Relaxed structures: C2/c MgGeO3(010) on F-43m ZnSe(110)

2 cells of MgGeO3(010) on 4 of ZnSe(110), with [001] along [1-1-1]; the film is strained by −1.9% and −5.0% in the plane and +3.6% along its normal. The learned potential PET-MAD placed the film on the substrate, for up to three pairs of terminations. DFT then relaxed up to 6 Å on each side of the interface, with the rest of the substrate held and the rest of the film rigid, and the same atoms of each slab alone.

The interface (40 Ge, 40 Mg, 120 O, 40 Se and 40 Zn atoms), relaxed in r2SCAN+rVV10:
280
Lattice="7.9828 5.6447 0 -7.9828 5.6447 0 0 0 56" pbc="T T F"
Se -3.995 4.356 6.519
Se -0.003 4.356 6.519
Se 3.988 4.356 6.519
Se -0.003 10.001 6.519
Zn -2 3.236 7.152
Zn 1.991 3.236 7.152
Zn -2 8.88 7.152
Zn 1.991 8.88 7.152
Zn -3.991 5.633 8.588
Zn 0.001 5.633 8.588
Zn 3.992 5.633 8.588
Zn 0.001 11.277 8.588
Se -5.988 7.052 8.689
Se -1.996 7.052 8.689
Se 1.995 7.052 8.689
Se 5.987 7.052 8.689
Se -3.991 4.252 10.644
Se 0 4.252 10.644
Se 3.992 4.252 10.644
Se 0 9.897 10.644
Zn -1.994 2.833 10.688
Zn 1.997 2.833 10.688
Zn -1.994 8.478 10.688
Zn 1.997 8.478 10.688
Zn 0 0 12.658
Se -1.996 1.411 12.658
Se 1.996 1.411 12.658
Zn -3.991 5.645 12.658
Zn 0 5.645 12.658
Zn 3.991 5.645 12.658
Se -1.996 7.056 12.658
Se 1.996 7.056 12.658
Zn -1.996 2.822 14.653
Zn 1.996 2.822 14.653
Se -3.991 4.234 14.653
Se 0 4.234 14.653
Se 3.991 4.233 14.653
Zn -1.996 8.467 14.653
Zn 1.996 8.467 14.653
Se 0 9.878 14.653
Zn 0 0 16.649
Se -1.996 1.411 16.649
Se 1.996 1.411 16.649
Zn -3.991 5.645 16.649
Zn 0 5.645 16.649
Zn 3.991 5.645 16.649
Se -1.996 7.056 16.649
Se 1.996 7.056 16.649
Zn -1.996 2.822 18.645
Zn 1.996 2.822 18.645
Se -3.991 4.234 18.645
Se 0 4.234 18.645
Se 3.991 4.233 18.645
Zn -1.996 8.467 18.645
Zn 1.996 8.467 18.645
Se 0 9.878 18.645
Zn -3.975 5.645 20.612
Zn -0.017 5.669 20.602
Se -5.98 7.04 20.609
Se 5.981 7.025 20.612
Zn 3.975 5.62 20.675
Se -2.008 7.094 20.673
Se 1.988 7.066 20.655
Zn -0.001 11.274 20.655
Se 0 4.161 22.546
Zn -1.997 2.742 22.623
Zn 2.047 2.84 22.573
Se -3.986 4.159 22.572
Se 3.98 4.289 22.737
Zn -2.006 8.496 22.725
Zn 1.928 8.455 22.689
Se -0.028 9.916 22.683
Zn -3.85 5.986 24.077
Zn 0.019 5.973 24.05
Se -5.921 7.037 24.51
Zn 0.001 0.199 24.566
Zn 3.836 5.928 24.591
Se -2.054 1.514 24.695
Se -1.915 7.122 24.744
Se 1.858 7.253 24.783
O -0.061 10.929 26.543
O 0.118 2.818 26.624
O 4.04 5.465 26.586
O -4.038 8.287 26.653
Mg 2.029 2.618 26.822
Mg 5.982 5.486 26.898
Ge -0.966 2.849 27.905
Ge -6.976 5.254 27.895
Ge -2.992 8.102 27.944
Ge 3.014 5.601 27.953
O 2.09 9.581 28.031
O -2.088 4.136 28.07
O -1.9 6.795 28.128
O 1.948 6.926 28.114
Mg -3.985 4.028 28.229
O 1.997 4.161 28.212
O -5.958 6.704 28.169
Mg 0.019 6.865 28.199
O 5.99 7.024 28.192
O -1.945 9.554 28.191
O 4.054 5.539 29.44
O 0.008 10.999 29.411
O -0.005 2.732 29.475
O -3.979 8.166 29.495
Ge 1.044 4.141 29.743
O -3.99 5.365 29.712
Mg -1.989 5.455 29.686
O 0.008 5.528 29.705
Ge -5.027 6.752 29.726
Ge 5.063 6.982 29.735
O 0.03 8.196 29.709
Mg 2.013 8.262 29.692
O 4 8.346 29.721
Ge -1.018 9.572 29.73
Mg 0.012 1.222 30.954
Mg 4.009 4.029 30.964
O 2.038 3.987 31.108
O 6.033 6.802 31.108
O -6.013 6.913 31.095
O -2 9.74 31.099
O -2.018 4.08 31.208
O -1.949 6.816 31.21
O 1.98 6.896 31.205
O 2.035 9.64 31.202
Mg -3.981 4.04 31.361
Mg 0.014 6.854 31.352
O -0.001 2.505 32.636
Mg 2.009 2.624 32.624
Ge -1.027 3.896 32.572
O 3.99 5.327 32.636
Mg 6.001 5.446 32.624
Ge 2.965 6.719 32.572
Ge -2.941 6.995 32.572
O -3.963 8.388 32.636
Ge 1.051 9.817 32.572
O 0.028 11.21 32.636
O -0.004 5.34 32.818
O -3.964 5.551 32.818
O 3.988 8.163 32.818
O 0.027 8.373 32.818
O -2 3.929 34.089
O 1.992 6.751 34.089
O -1.968 6.964 34.09
O 2.023 9.786 34.09
Mg 0.014 1.212 34.284
Ge -3.023 2.485 34.337
O 1.993 3.916 34.272
Mg 4.005 4.034 34.284
Ge 0.968 5.308 34.337
Ge -4.935 5.585 34.337
O 5.985 6.739 34.272
O -5.959 6.977 34.273
Ge -0.944 8.407 34.337
O -1.967 9.799 34.273
Mg -1.983 5.447 35.581
Mg 2.008 8.269 35.581
O -3.964 5.395 35.715
O -0.002 5.495 35.717
O 0.028 8.217 35.715
O 3.989 8.317 35.717
O 0.027 2.572 35.783
O 4.019 5.395 35.783
O -3.994 8.317 35.783
O -0.003 11.14 35.783
Mg 2.008 2.623 35.918
Mg 5.999 5.446 35.918
Ge -0.945 2.761 37.162
Mg -3.978 4.035 37.214
O -1.967 4.155 37.226
Ge -7.014 5.308 37.162
Ge 3.046 5.583 37.162
O -1.997 6.739 37.226
Mg 0.014 6.858 37.214
O 2.024 6.977 37.226
Ge -3.023 8.13 37.162
O 1.994 9.561 37.226
O 2.023 4.14 37.408
O -5.991 6.752 37.408
O 6.014 6.962 37.408
O -1.999 9.574 37.408
O 0.028 2.73 38.68
O 4.019 5.552 38.68
O -3.995 8.163 38.679
O -0.004 10.985 38.679
Ge 1.052 4.173 38.927
O -3.994 5.328 38.862
Mg -1.982 5.445 38.874
O 0.028 5.566 38.863
Ge -5.019 6.719 38.927
Ge 5.043 6.996 38.927
O -0.002 8.15 38.862
Mg 2.009 8.268 38.874
O 4.02 8.388 38.863
Ge -1.027 9.541 38.927
Mg 0.013 1.214 40.171
Mg 4.004 4.036 40.171
O 2.023 3.984 40.306
O 6.015 6.806 40.306
O -5.989 6.906 40.307
O -1.998 9.728 40.307
O -1.999 4.084 40.373
O -1.969 6.806 40.373
O 1.993 6.906 40.373
O 2.023 9.628 40.373
Mg -3.979 4.034 40.508
Mg 0.012 6.857 40.508
O -0.001 2.505 41.816
Mg 2.009 2.624 41.804
Ge -1.027 3.896 41.752
O 3.99 5.327 41.816
Mg 6.001 5.446 41.804
Ge 2.965 6.719 41.752
Ge -2.941 6.995 41.752
O -3.963 8.388 41.816
Ge 1.051 9.817 41.752
O 0.028 11.21 41.816
O -0.004 5.34 41.998
O -3.964 5.551 41.998
O 3.988 8.163 41.998
O 0.027 8.373 41.998
O -2 3.929 43.269
O 1.992 6.751 43.269
O -1.968 6.964 43.27
O 2.023 9.786 43.27
Mg 0.014 1.212 43.464
Ge -3.023 2.485 43.517
O 1.993 3.916 43.452
Mg 4.005 4.034 43.464
Ge 0.968 5.308 43.517
Ge -4.935 5.585 43.517
O 5.985 6.739 43.452
O -5.959 6.977 43.453
Ge -0.944 8.407 43.517
O -1.967 9.799 43.453
Mg -1.984 5.446 44.721
Mg 2.007 8.268 44.721
O -3.947 5.404 44.88
O -0.021 5.487 44.88
O 0.045 8.227 44.88
O 3.97 8.309 44.88
O 0.047 2.579 44.974
O 4.038 5.401 44.974
O -4.014 8.313 44.976
O -0.023 11.136 44.976
Mg 2.008 2.623 45.134
Mg 5.999 5.445 45.134
Ge -0.924 2.753 46.349
Ge 3.067 5.575 46.349
Mg -3.979 4.035 46.403
O -1.989 4.115 46.367
Ge -7.034 5.317 46.351
O -1.978 6.777 46.367
Mg 0.012 6.857 46.403
O 2.002 6.937 46.367
Ge -3.042 8.139 46.351
O 2.013 9.599 46.367
O 2.03 4.159 46.627
O -5.995 6.733 46.627
O 6.022 6.981 46.627
O -2.004 9.555 46.627
Mg -1.983 5.443 47.842
Mg 2.008 8.265 47.842
O 0.028 2.793 47.882
O 4.02 5.615 47.882
O -3.998 8.102 47.881
O -0.006 10.925 47.881
O -3.889 5.367 48.025
O -0.077 5.526 48.025
O 0.102 8.19 48.025
O 3.914 8.348 48.025
Ge 1.059 4.245 48.182
Ge -5.025 6.648 48.182
Ge 5.05 7.068 48.182
Ge -1.034 9.47 48.182
Mg 0.01 1.213 49.135
Mg 4.002 4.035 49.135
O -1.88 1.344 49.497
O 2.112 4.166 49.497
O -6.081 6.728 49.496
O -2.09 9.551 49.496

The strained slab of C2/c MgGeO3(010) alone (40 Ge, 40 Mg and 120 O atoms), relaxed in r2SCAN+rVV10:
200
Lattice="7.9828 5.6447 0 -7.9828 5.6447 0 0 0 36" pbc="T T F"
O 0.109 2.735 6.544
O 4.101 5.557 6.543
O -4.082 8.137 6.544
O -0.09 10.959 6.544
Mg 2.005 2.613 6.888
Mg 5.997 5.436 6.888
Ge -0.939 2.818 7.864
Ge -7.025 5.23 7.865
Ge 3.053 5.641 7.864
Ge -3.033 8.052 7.865
O -2.07 4.104 8.018
O -1.903 6.766 8.018
O 1.921 6.926 8.018
O 2.089 9.588 8.018
Mg -3.982 4.023 8.192
O 2.013 4.19 8.154
O -5.985 6.681 8.154
Mg 0.009 6.846 8.192
O 6.005 7.013 8.154
O -1.994 9.503 8.154
O 0.032 2.729 9.418
O 4.024 5.551 9.418
O -4.005 8.141 9.418
O -0.014 10.963 9.418
Mg -1.987 5.434 9.639
Mg 2.005 8.257 9.639
Ge 1.068 4.15 9.692
O -3.979 5.354 9.672
O 0.005 5.515 9.672
Ge -5.041 6.72 9.691
Ge 5.059 6.972 9.692
O 0.013 8.176 9.672
O 3.997 8.338 9.672
Ge -1.049 9.542 9.691
Mg 0.01 1.202 10.914
Mg 4.001 4.024 10.914
O 2.04 3.975 11.066
O 6.032 6.798 11.066
O -6.013 6.895 11.066
O -2.021 9.717 11.066
O -2.018 4.065 11.161
O -1.955 6.803 11.161
O 1.973 6.888 11.161
O 2.036 9.626 11.161
Mg -3.983 4.023 11.32
Mg 0.009 6.846 11.32
Ge -1.03 3.885 12.528
Ge 2.961 6.707 12.528
Ge -2.944 6.983 12.528
Ge 1.047 9.806 12.528
O -0.005 2.494 12.592
Mg 2.006 2.613 12.58
O 3.986 5.316 12.592
Mg 5.997 5.435 12.58
O -3.967 8.377 12.592
O 0.025 11.199 12.592
O -0.007 5.329 12.774
O -3.968 5.54 12.774
O 3.984 8.152 12.774
O 0.024 8.362 12.774
O -2.003 3.918 14.045
O 1.988 6.74 14.045
O -1.972 6.952 14.046
O 2.02 9.775 14.046
Mg 0.01 1.2 14.24
O 1.99 3.905 14.228
Mg 4.002 4.023 14.24
O 5.981 6.728 14.228
O -5.962 6.966 14.229
O -1.971 9.788 14.229
Ge -3.027 2.474 14.293
Ge 0.965 5.296 14.293
Ge -4.939 5.574 14.293
Ge -0.947 8.396 14.293
Mg -1.986 5.436 15.537
Mg 2.005 8.258 15.537
O 0.024 2.561 15.739
O -3.967 5.384 15.671
O 4.015 5.384 15.739
O -0.005 5.484 15.673
O 0.024 8.206 15.671
O -3.998 8.306 15.739
O 3.986 8.306 15.673
O -0.006 11.128 15.739
Mg 2.004 2.612 15.873
Mg 5.996 5.434 15.873
Ge -0.948 2.75 17.118
Ge -7.017 5.296 17.118
Ge 3.043 5.572 17.118
Ge -3.026 8.119 17.118
Mg -3.981 4.024 17.17
O -1.971 4.143 17.182
O -2.001 6.727 17.182
Mg 0.01 6.846 17.17
O 2.02 6.966 17.182
O 1.991 9.55 17.182
O 2.019 4.129 17.364
O -5.994 6.74 17.364
O 6.011 6.951 17.364
O -2.003 9.563 17.364
O 0.024 2.719 18.636
O 4.016 5.541 18.636
O -3.999 8.151 18.635
O -0.007 10.974 18.635
O -3.997 5.316 18.818
Mg -1.986 5.434 18.83
O 0.025 5.555 18.819
O -0.006 8.139 18.818
Mg 2.006 8.256 18.83
O 4.016 8.377 18.819
Ge 1.048 4.162 18.883
Ge -5.022 6.708 18.883
Ge 5.04 6.985 18.883
Ge -1.031 9.53 18.883
Mg 0.009 1.202 20.127
Mg 4.001 4.025 20.127
O 2.02 3.973 20.262
O -2.002 4.073 20.329
O -1.972 6.795 20.329
O 6.011 6.795 20.262
O -5.992 6.895 20.263
O 1.989 6.895 20.329
O 2.019 9.617 20.329
O -2.001 9.717 20.263
Mg -3.983 4.023 20.464
Mg 0.009 6.846 20.464
Ge -1.03 3.885 21.708
Ge 2.961 6.707 21.708
Ge -2.944 6.983 21.708
Ge 1.047 9.806 21.708
O -0.005 2.494 21.772
Mg 2.006 2.613 21.76
O 3.986 5.316 21.772
Mg 5.997 5.435 21.76
O -3.967 8.377 21.772
O 0.025 11.199 21.772
O -0.007 5.329 21.954
O -3.968 5.54 21.954
O 3.984 8.152 21.954
O 0.024 8.362 21.954
O -2.003 3.918 23.225
O 1.988 6.74 23.225
O -1.972 6.952 23.226
O 2.02 9.775 23.226
Mg 0.01 1.2 23.42
O 1.99 3.905 23.408
Mg 4.002 4.023 23.42
O 5.981 6.728 23.408
O -5.962 6.966 23.409
O -1.971 9.788 23.409
Ge -3.027 2.474 23.473
Ge 0.965 5.296 23.473
Ge -4.939 5.574 23.473
Ge -0.947 8.396 23.473
Mg -1.988 5.435 24.677
Mg 2.004 8.257 24.677
O -3.95 5.393 24.836
O -0.025 5.475 24.835
O 0.041 8.216 24.836
O 3.967 8.298 24.835
O 0.043 2.568 24.93
O 4.035 5.39 24.93
O -4.017 8.302 24.932
O -0.026 11.124 24.932
Mg 2.004 2.612 25.09
Mg 5.996 5.434 25.09
Ge -0.928 2.742 26.305
O -1.993 4.104 26.323
Ge -7.037 5.306 26.307
Ge 3.063 5.564 26.305
O -1.982 6.766 26.323
O 1.999 6.926 26.323
Ge -3.046 8.128 26.307
O 2.01 9.588 26.323
Mg -3.983 4.024 26.359
Mg 0.009 6.846 26.359
O 2.027 4.148 26.583
O -5.999 6.722 26.583
O 6.018 6.97 26.583
O -2.008 9.544 26.583
O 0.025 2.781 27.837
Mg -1.987 5.432 27.798
O 4.016 5.604 27.837
O -4.001 8.091 27.837
Mg 2.004 8.254 27.798
O -0.01 10.913 27.837
O -3.893 5.356 27.981
O -0.081 5.515 27.981
O 0.098 8.179 27.981
O 3.911 8.337 27.981
Ge 1.055 4.234 28.137
Ge -5.029 6.637 28.138
Ge 5.047 7.057 28.137
Ge -1.038 9.459 28.138
Mg 0.007 1.201 29.091
Mg 3.998 4.024 29.091
O -1.883 1.333 29.453
O 2.108 4.155 29.453
O -6.085 6.717 29.452
O -2.093 9.54 29.452
